Relaxed structures from a DFT study of the Σ3 (55-1)/(117)[1-10] asymmetric tilt grain boundary in bcc Mo

They can include metastable forms and reference structures, such as a clean host or a free molecule. Learned potentials proposed many of the starting structures, and made any amorphous part.

One form of the boundary (Mo119), relaxed in r2SCAN:
119
Lattice="4.4559 0 0 -2.2279 15.9106 0.0059 2.2279 -5.7489 26.6368" pbc="T T T"
Mo -1.114 9.514 0.208
Mo 1.114 11.081 0.425
Mo -1.114 12.642 0.634
Mo 1.114 14.192 0.873
Mo 1.114 -0.151 1.099
Mo 3.342 1.414 1.315
Mo 1.114 2.968 1.574
Mo 3.342 4.528 1.787
Mo 1.114 6.079 1.997
Mo 3.342 7.648 2.209
Mo 1.114 9.209 2.408
Mo -1.114 10.75 2.633
Mo 1.114 12.313 2.847
Mo -1.114 13.882 3.063
Mo 3.342 -0.501 3.29
Mo 1.114 1.085 3.541
Mo 3.342 2.684 3.723
Mo 1.114 4.191 4.014
Mo 3.342 5.737 4.264
Mo 1.114 7.401 4.301
Mo 3.342 8.877 4.649
Mo 1.114 10.411 4.907
Mo -1.114 12.068 4.939
Mo 1.114 13.535 5.309
Mo 3.342 0.923 5.522
Mo 1.114 -0.872 5.555
Mo 1.114 5.783 6.158
Mo 3.342 3.734 6.313
Mo 3.342 10.461 6.806
Mo 1.114 1.546 6.852
Mo 1.114 8.407 6.986
Mo 3.342 -0.692 7.408
Mo 3.342 6.191 7.493
Mo -1.114 13.079 7.65
Mo 1.114 3.965 7.913
Mo 1.114 10.872 8.149
Mo 3.342 1.83 8.361
Mo 3.342 8.636 8.568
Mo 1.114 -0.368 8.805
Mo 1.114 6.503 9.033
Mo 1.114 13.329 9.208
Mo 3.342 4.318 9.461
Mo 3.342 11.183 9.685
Mo 1.114 2.128 9.916
Mo 1.114 8.995 10.109
Mo 3.342 -0.057 10.372
Mo 3.342 6.807 10.564
Mo 1.114 -2.246 10.785
Mo 1.114 4.616 10.988
Mo 1.114 11.491 11.217
Mo 3.342 2.433 11.449
Mo 3.342 9.302 11.645
Mo 1.114 0.247 11.893
Mo 1.114 7.119 12.111
Mo 3.342 -1.94 12.316
Mo 3.342 4.93 12.555
Mo 3.342 11.797 12.764
Mo 1.114 2.749 12.994
Mo 1.114 9.602 13.198
Mo 3.342 0.57 13.441
Mo 3.342 7.423 13.644
Mo 1.114 -1.625 13.875
Mo 1.114 5.242 14.084
Mo 1.114 12.111 14.323
Mo 3.342 3.053 14.528
Mo 3.342 9.925 14.746
Mo 1.114 0.87 14.994
Mo 1.114 7.738 15.19
Mo 3.342 -1.319 15.422
Mo 3.342 5.556 15.651
Mo 3.342 12.418 15.854
Mo 1.114 3.365 16.075
Mo 1.114 10.228 16.266
Mo 3.342 1.177 16.53
Mo 3.342 8.044 16.723
Mo 1.114 -1.012 16.954
Mo 1.114 5.854 17.178
Mo 3.342 -3.158 17.43
Mo 3.342 3.669 17.606
Mo 3.342 10.539 17.834
Mo 1.114 1.535 18.071
Mo 1.114 8.342 18.277
Mo 3.342 -0.7 18.49
Mo 3.342 6.207 18.726
Mo 5.57 -2.907 18.989
Mo 1.114 3.981 19.146
Mo 1.114 10.863 19.231
Mo 3.342 1.765 19.652
Mo 1.114 -0.289 19.833
Mo 3.342 8.625 19.787
Mo 1.114 6.438 20.326
Mo 3.342 4.389 20.481
Mo 1.114 9.248 21.117
Mo 3.342 11.043 21.084
Mo 3.342 -3.364 21.33
Mo 5.57 -1.896 21.7
Mo 3.342 -0.239 21.732
Mo 1.114 1.295 21.99
Mo 3.342 2.771 22.338
Mo 1.114 4.435 22.375
Mo 3.342 5.98 22.625
Mo 1.114 7.488 22.916
Mo 3.342 9.087 23.098
Mo 1.114 10.673 23.349
Mo 5.57 -3.711 23.576
Mo 3.342 -2.141 23.792
Mo 5.57 -0.579 24.006
Mo 3.342 0.962 24.231
Mo 1.114 2.524 24.43
Mo 3.342 4.093 24.642
Mo 1.114 5.644 24.852
Mo 3.342 7.204 25.064
Mo 1.114 8.758 25.324
Mo 3.342 10.322 25.54
Mo 3.342 -4.02 25.766
Mo 5.57 -2.47 26.005
Mo 3.342 -0.909 26.214
Mo 5.57 0.658 26.431
Mo 3.342 2.206 26.637

One form of the boundary (Mo119), relaxed in r2SCAN:
119
Lattice="4.4559 0 0 -2.2279 15.9106 -0.0024 0 -0.3939 26.6386" pbc="T T T"
Mo 0 0 0
Mo 2.228 1.559 0.223
Mo 0 3.115 0.455
Mo 2.228 4.678 0.669
Mo 0 6.242 0.861
Mo 2.228 7.8 1.117
Mo 0 9.361 1.323
Mo 2.228 10.916 1.53
Mo 0 12.475 1.76
Mo 2.228 14.035 1.977
Mo 0 15.601 2.192
Mo 0 1.246 2.439
Mo 2.228 2.805 2.659
Mo 0 4.342 2.862
Mo 2.228 5.93 3.086
Mo 0 7.524 3.297
Mo 2.228 9.042 3.522
Mo 0 10.595 3.731
Mo 2.228 12.169 3.949
Mo 0 13.696 4.176
Mo 2.228 15.274 4.422
Mo 2.228 0.971 4.581
Mo 0 2.465 4.893
Mo 2.228 3.993 5.125
Mo 0 5.77 5.082
Mo 0 8.672 5.822
Mo 2.228 10.371 5.791
Mo 0 11.806 6.198
Mo 2.228 6.428 6.382
Mo 2.228 13.318 6.447
Mo 0 15.146 6.396
Mo 0 4.172 6.973
Mo 2.228 2.032 7.203
Mo 2.228 8.753 7.625
Mo 2.228 15.757 7.722
Mo 0 6.686 7.914
Mo 0 13.524 8.28
Mo 2.228 4.489 8.366
Mo 2.228 11.37 8.525
Mo 0 2.284 8.765
Mo 0 9.176 9.027
Mo 2.228 0.135 9.236
Mo 2.228 6.964 9.487
Mo 2.228 13.846 9.678
Mo 0 4.801 9.936
Mo 0 11.635 10.076
Mo 2.228 2.613 10.354
Mo 2.228 9.482 10.555
Mo 0 0.434 10.782
Mo 0 7.295 11.005
Mo 0 14.161 11.244
Mo 2.228 5.1 11.461
Mo 2.228 11.97 11.669
Mo 0 2.913 11.87
Mo 0 9.798 12.093
Mo 2.228 0.737 12.319
Mo 2.228 7.612 12.551
Mo 2.228 14.459 12.768
Mo 0 5.42 13.007
Mo 0 12.269 13.181
Mo 2.228 3.244 13.457
Mo 2.228 10.093 13.631
Mo 0 1.054 13.871
Mo 0 7.9 14.087
Mo 0 14.776 14.319
Mo 2.228 5.715 14.546
Mo 2.228 12.6 14.769
Mo 0 3.542 14.969
Mo 0 10.413 15.178
Mo 2.228 1.352 15.395
Mo 2.228 8.217 15.634
Mo 2.228 15.079 15.857
Mo 0 6.031 16.083
Mo 0 12.899 16.284
Mo 2.228 3.878 16.563
Mo 2.228 10.712 16.703
Mo 0 1.667 16.961
Mo 0 8.549 17.152
Mo 0 15.377 17.402
Mo 2.228 6.337 17.611
Mo 2.228 13.228 17.873
Mo 0 4.142 18.114
Mo 0 11.023 18.273
Mo 2.228 1.989 18.359
Mo 2.228 8.827 18.725
Mo 0 -0.245 18.916
Mo 0 6.76 19.013
Mo 0 13.48 19.435
Mo 2.228 11.341 19.666
Mo 2.228 0.367 20.243
Mo 0 2.195 20.192
Mo 0 9.085 20.257
Mo 2.228 3.707 20.44
Mo 0 5.142 20.848
Mo 2.228 6.841 20.816
Mo 0 11.52 21.513
Mo 2.228 9.743 21.556
Mo 2.228 13.048 21.746
Mo 0 14.542 22.057
Mo 0 0.238 22.216
Mo 2.228 1.817 22.463
Mo 0 3.344 22.69
Mo 2.228 4.917 22.908
Mo 0 6.471 23.117
Mo 2.228 7.988 23.342
Mo 0 9.583 23.553
Mo 2.228 11.171 23.776
Mo 0 12.707 23.98
Mo 2.228 14.267 24.199
Mo 2.228 -0.088 24.447
Mo 0 1.478 24.661
Mo 2.228 3.037 24.878
Mo 0 4.597 25.109
Mo 2.228 6.152 25.316
Mo 0 7.713 25.521
Mo 2.228 9.27 25.777
Mo 0 10.835 25.969
Mo 2.228 12.398 26.183
Mo 0 13.954 26.416

One form of the boundary (Mo236), relaxed in r2SCAN:
236
Lattice="8.9117 0 -0.0026 -2.2279 15.9106 -0.0037 0.0019 -0.2759 26.4175" pbc="T T T"
Mo 0 0 0
Mo 4.456 0 0
Mo 2.233 1.564 0.215
Mo 6.679 1.565 0.214
Mo 0 3.118 0.469
Mo 4.455 3.125 0.471
Mo 2.232 4.683 0.685
Mo 6.679 4.683 0.686
Mo 0 6.243 0.891
Mo 4.455 6.239 0.9
Mo 2.237 7.795 1.115
Mo 6.674 7.795 1.111
Mo 0.001 9.363 1.308
Mo 4.453 9.358 1.309
Mo 2.226 10.92 1.505
Mo 6.684 10.919 1.507
Mo 0.001 12.483 1.752
Mo 4.453 12.482 1.754
Mo 2.227 14.043 1.965
Mo 6.683 14.041 1.97
Mo 0 15.59 2.187
Mo 4.453 15.589 2.188
Mo -0.002 1.25 2.419
Mo 4.455 1.265 2.43
Mo 2.247 2.816 2.663
Mo 6.664 2.815 2.664
Mo -0.001 4.351 2.873
Mo 4.454 4.366 2.93
Mo 2.254 5.91 3.128
Mo 6.656 5.91 3.129
Mo -0.001 7.485 3.305
Mo 4.455 7.453 3.364
Mo 2.23 9.016 3.495
Mo 6.678 9.016 3.493
Mo -0.001 10.599 3.729
Mo 4.454 10.594 3.722
Mo 2.226 12.217 3.893
Mo 6.683 12.214 3.895
Mo 0.003 13.71 4.187
Mo 4.449 13.71 4.184
Mo 2.226 15.268 4.421
Mo 6.682 15.262 4.425
Mo 2.224 1.004 4.493
Mo 6.683 1.002 4.496
Mo -0.002 2.474 4.877
Mo 4.453 2.448 5.118
Mo 2.249 4.005 5.12
Mo 6.659 4.004 5.119
Mo -0.001 5.682 5.158
Mo 4.454 5.508 5.439
Mo 2.252 7.099 5.592
Mo 6.656 7.096 5.591
Mo -0.003 8.665 5.742
Mo 4.454 8.663 5.739
Mo 2.232 10.486 5.685
Mo 6.675 10.481 5.684
Mo -0.004 15.307 6.314
Mo 4.455 15.303 6.315
Mo 2.226 13.296 6.475
Mo 6.681 13.291 6.47
Mo -0.003 4.105 6.982
Mo -0.002 11.123 6.998
Mo 4.453 11.124 7.004
Mo 2.228 2.084 7.123
Mo 6.678 2.084 7.124
Mo 2.219 8.92 7.577
Mo 6.688 8.917 7.577
Mo 2.226 15.799 7.601
Mo 6.682 15.766 7.627
Mo -0.002 6.764 7.804
Mo 4.453 6.828 7.77
Mo 2.341 4.593 8.08
Mo 6.565 4.594 8.078
Mo 0.002 13.542 8.079
Mo 4.451 13.544 8.083
Mo 2.227 11.422 8.527
Mo 6.682 11.421 8.527
Mo 4.453 2.375 8.559
Mo -0.002 2.314 8.68
Mo -0.001 9.231 8.964
Mo 4.453 9.235 8.969
Mo 2.231 0.188 9.148
Mo 6.676 0.188 9.147
Mo 2.22 7.01 9.317
Mo 6.688 7.01 9.319
Mo 2.225 13.908 9.611
Mo 6.683 13.908 9.604
Mo 4.453 4.857 9.67
Mo -0.002 4.857 9.764
Mo -0.001 11.719 10.069
Mo 4.453 11.722 10.073
Mo 2.242 2.68 10.187
Mo 6.665 2.68 10.188
Mo 2.224 9.542 10.529
Mo 6.684 9.541 10.527
Mo 4.453 0.498 10.647
Mo -0.003 0.485 10.677
Mo -0.002 7.34 10.902
Mo 4.453 7.347 10.902
Mo 0.002 14.214 11.13
Mo 4.449 14.213 11.131
Mo 2.233 5.162 11.267
Mo 6.674 5.162 11.266
Mo 2.226 12.033 11.617
Mo 6.681 12.033 11.614
Mo -0.002 2.983 11.716
Mo 4.453 2.981 11.694
Mo -0.002 9.846 12.043
Mo 4.452 9.846 12.043
Mo 2.229 0.806 12.207
Mo 6.677 0.806 12.206
Mo 2.225 7.649 12.419
Mo 6.682 7.65 12.421
Mo 2.225 14.529 12.691
Mo 6.682 14.531 12.678
Mo -0.003 5.466 12.824
Mo 4.453 5.462 12.81
Mo -0.004 12.343 13.143
Mo 4.454 12.344 13.144
Mo 2.224 3.283 13.273
Mo 6.682 3.285 13.275
Mo 2.225 10.165 13.608
Mo 6.681 10.161 13.593
Mo -0.004 1.096 13.739
Mo 4.453 1.099 13.727
Mo -0.003 7.977 13.997
Mo 4.453 7.979 13.999
Mo 0.001 14.822 14.211
Mo 4.449 14.822 14.21
Mo 2.226 5.781 14.374
Mo 6.68 5.782 14.375
Mo 2.225 12.646 14.724
Mo 6.681 12.644 14.701
Mo -0.003 3.595 14.803
Mo 4.452 3.595 14.8
Mo 0.004 10.466 15.152
Mo 4.445 10.465 15.151
Mo 2.229 1.414 15.287
Mo 6.676 1.414 15.287
Mo 2.225 8.281 15.516
Mo 6.68 8.287 15.516
Mo 6.681 15.143 15.741
Mo 2.225 15.13 15.77
Mo -0.006 6.087 15.89
Mo 4.454 6.086 15.888
Mo 0.014 12.947 16.229
Mo 4.436 12.948 16.23
Mo 2.225 3.905 16.345
Mo 6.679 3.909 16.349
Mo 2.225 10.771 16.747
Mo 6.68 10.771 16.653
Mo -0.004 1.719 16.813
Mo 4.453 1.719 16.807
Mo -0.009 8.617 17.099
Mo 4.458 8.617 17.1
Mo 0.002 15.44 17.271
Mo 4.447 15.44 17.269
Mo 2.225 6.392 17.449
Mo 6.679 6.397 17.453
Mo 6.681 13.313 17.737
Mo -0.003 4.206 17.89
Mo 4.451 4.205 17.89
Mo 2.225 13.253 17.859
Mo 2.227 2.084 18.335
Mo 6.677 2.085 18.339
Mo 0.113 11.033 18.34
Mo 4.337 11.034 18.338
Mo 2.225 8.8 18.647
Mo 6.68 8.863 18.613
Mo 4.452 -0.172 18.816
Mo -0.003 -0.138 18.791
Mo -0.01 6.71 18.84
Mo 4.459 6.708 18.84
Mo 0 13.543 19.293
Mo 4.451 13.544 19.294
Mo 2.225 4.503 19.413
Mo 6.68 4.505 19.419
Mo 6.681 11.522 19.435
Mo -0.003 2.337 19.947
Mo 4.452 2.332 19.942
Mo 2.223 0.325 20.103
Mo 6.682 0.321 20.104
Mo 0.003 5.146 20.733
Mo 4.446 5.141 20.732
Mo 2.224 6.965 20.678
Mo 6.681 6.963 20.675
Mo 0.022 8.532 20.826
Mo 4.426 8.529 20.825
Mo 2.224 10.12 20.978
Mo 6.679 9.946 21.26
Mo 0.019 11.624 21.298
Mo 4.429 11.623 21.297
Mo 2.225 13.18 21.3
Mo 6.68 13.153 21.541
Mo -0.005 14.625 21.922
Mo 4.454 14.624 21.924
Mo -0.004 0.366 21.992
Mo 4.452 0.36 21.997
Mo 2.229 1.918 22.233
Mo 6.675 1.917 22.231
Mo -0.005 3.414 22.523
Mo 4.452 3.41 22.525
Mo 2.224 5.034 22.695
Mo 6.679 5.028 22.688
Mo 0 6.612 22.924
Mo 4.448 6.611 22.923
Mo 6.679 8.142 23.113
Mo 2.223 8.174 23.054
Mo 0.022 9.717 23.288
Mo 4.425 9.717 23.29
Mo 2.224 11.262 23.487
Mo 6.679 11.277 23.544
Mo 0.015 12.812 23.753
Mo 4.431 12.811 23.754
Mo 2.223 14.363 23.988
Mo 6.68 14.378 23.999
Mo 2.225 0.039 24.229
Mo 6.678 0.038 24.23
Mo -0.005 1.586 24.448
Mo 4.451 1.584 24.453
Mo 2.225 3.145 24.664
Mo 6.677 3.145 24.665
Mo -0.006 4.709 24.91
Mo 4.452 4.708 24.912
Mo 2.225 6.27 25.108
Mo 6.677 6.265 25.109
Mo 0.004 7.833 25.306
Mo 4.441 7.833 25.303
Mo 2.223 9.389 25.518
Mo 6.678 9.384 25.526
Mo -0.001 10.945 25.731
Mo 4.446 10.945 25.732
Mo 2.223 12.502 25.947
Mo 6.678 12.51 25.949
Mo -0.001 14.063 26.203
Mo 4.445 14.064 26.203

One form of the boundary (Mo118), relaxed in r2SCAN:
118
Lattice="4.4559 0 0 -2.2279 15.9106 -0.0061 0 -0.2602 26.4433" pbc="T T T"
Mo 2.228 8.733 0.128
Mo 0 10.287 0.424
Mo 2.228 11.848 0.659
Mo 0 13.417 0.846
Mo 2.228 14.972 1.034
Mo 2.228 0.617 1.202
Mo 0 2.188 1.353
Mo 2.228 3.751 1.527
Mo 0 5.326 1.774
Mo 2.228 6.892 2.055
Mo 0 8.423 2.367
Mo 2.228 9.973 2.616
Mo 0 11.512 2.863
Mo 2.228 13.091 3.069
Mo 0 14.637 3.265
Mo 0 0.295 3.445
Mo 2.228 1.854 3.528
Mo 0 3.466 3.724
Mo 2.228 5.088 3.848
Mo 0 6.535 4.41
Mo 2.228 8.105 4.515
Mo 0 9.593 4.835
Mo 2.228 11.137 5.134
Mo 0 12.788 5.2
Mo 2.228 14.298 5.524
Mo 2.228 3.465 5.603
Mo 0 1.598 5.737
Mo 0 15.846 5.704
Mo 2.228 6.32 6.384
Mo 0 4.22 6.835
Mo 0 11.074 7.032
Mo 2.228 8.966 7.208
Mo 2.228 1.998 7.494
Mo 0 6.743 7.746
Mo 2.228 15.802 7.729
Mo 0 13.69 7.881
Mo 2.228 4.567 8.37
Mo 2.228 11.447 8.39
Mo 0 9.215 8.805
Mo 0 2.378 8.855
Mo 2.228 0.145 9.218
Mo 2.228 7.074 9.346
Mo 2.228 13.879 9.488
Mo 0 4.898 9.864
Mo 0 11.724 9.939
Mo 2.228 2.704 10.389
Mo 2.228 9.541 10.379
Mo 0 0.488 10.763
Mo 0 7.369 10.866
Mo 0 14.195 11.086
Mo 2.228 5.201 11.416
Mo 2.228 12.019 11.477
Mo 0 3.01 11.883
Mo 0 9.839 11.921
Mo 2.228 0.805 12.27
Mo 2.228 7.677 12.46
Mo 2.228 14.504 12.607
Mo 0 5.506 12.951
Mo 0 12.315 13.021
Mo 2.228 3.326 13.422
Mo 2.228 10.134 13.492
Mo 0 1.137 13.837
Mo 0 7.963 13.983
Mo 0 14.835 14.173
Mo 2.228 5.801 14.522
Mo 2.228 12.63 14.56
Mo 0 3.621 14.966
Mo 0 10.439 15.027
Mo 2.228 1.445 15.357
Mo 2.228 8.271 15.578
Mo 2.228 15.152 15.681
Mo 0 6.1 16.065
Mo 0 12.937 16.055
Mo 2.228 3.917 16.504
Mo 2.228 10.742 16.579
Mo 0 1.761 16.955
Mo 0 8.566 17.097
Mo 0 15.496 17.226
Mo 2.228 6.425 17.638
Mo 2.228 13.262 17.588
Mo 0 4.194 18.053
Mo 0 11.074 18.073
Mo 2.228 1.951 18.562
Mo 0 -0.162 18.715
Mo 2.228 8.897 18.697
Mo 0 13.642 18.949
Mo 0 6.674 19.235
Mo 2.228 4.566 19.411
Mo 2.228 11.42 19.608
Mo 0 9.32 20.059
Mo 2.228 14.043 20.707
Mo 0 15.705 20.733
Mo 0 12.175 20.84
Mo 0 1.342 20.919
Mo 2.228 2.852 21.243
Mo 0 4.503 21.309
Mo 2.228 6.048 21.609
Mo 0 7.536 21.928
Mo 2.228 9.106 22.034
Mo 0 10.552 22.595
Mo 2.228 12.175 22.719
Mo 0 13.786 22.915
Mo 2.228 15.345 22.999
Mo 2.228 1.004 23.178
Mo 0 2.55 23.374
Mo 2.228 4.128 23.581
Mo 0 5.668 23.827
Mo 2.228 7.218 24.077
Mo 0 8.749 24.388
Mo 2.228 10.314 24.669
Mo 0 11.889 24.916
Mo 2.228 13.452 25.09
Mo 0 15.023 25.241
Mo 0 0.668 25.409
Mo 2.228 2.223 25.598
Mo 0 3.792 25.784
Mo 2.228 5.353 26.019
Mo 0 6.907 26.316
